Relaxed structures from a DFT study of gaseous Mo(NH2); name: amidomolybdenum

They can include metastable forms and fragments. An ion may have rearranged or come apart. Learned potentials proposed many of the starting structures.

The cation of Mo(NH2) (2 H, 1 Mo and 1 N atoms, charge +1, quintet), relaxed in ωB97X-D3(BJ):
4
pbc="F F F"
Mo -0.785 0.57 -1.391
N 0.082 -0.059 0.143
H 0.778 0.459 0.676
H -0.075 -0.97 0.572

The anion of Mo(NH2) (2 H, 1 Mo and 1 N atoms, charge -1, quintet), relaxed in ωB97X-D3(BJ):
4
pbc="F F F"
Mo -0.759 0.557 -1.485
N -0.064 0.001 0.333
H 0.798 0.44 0.648
H 0.026 -0.998 0.504
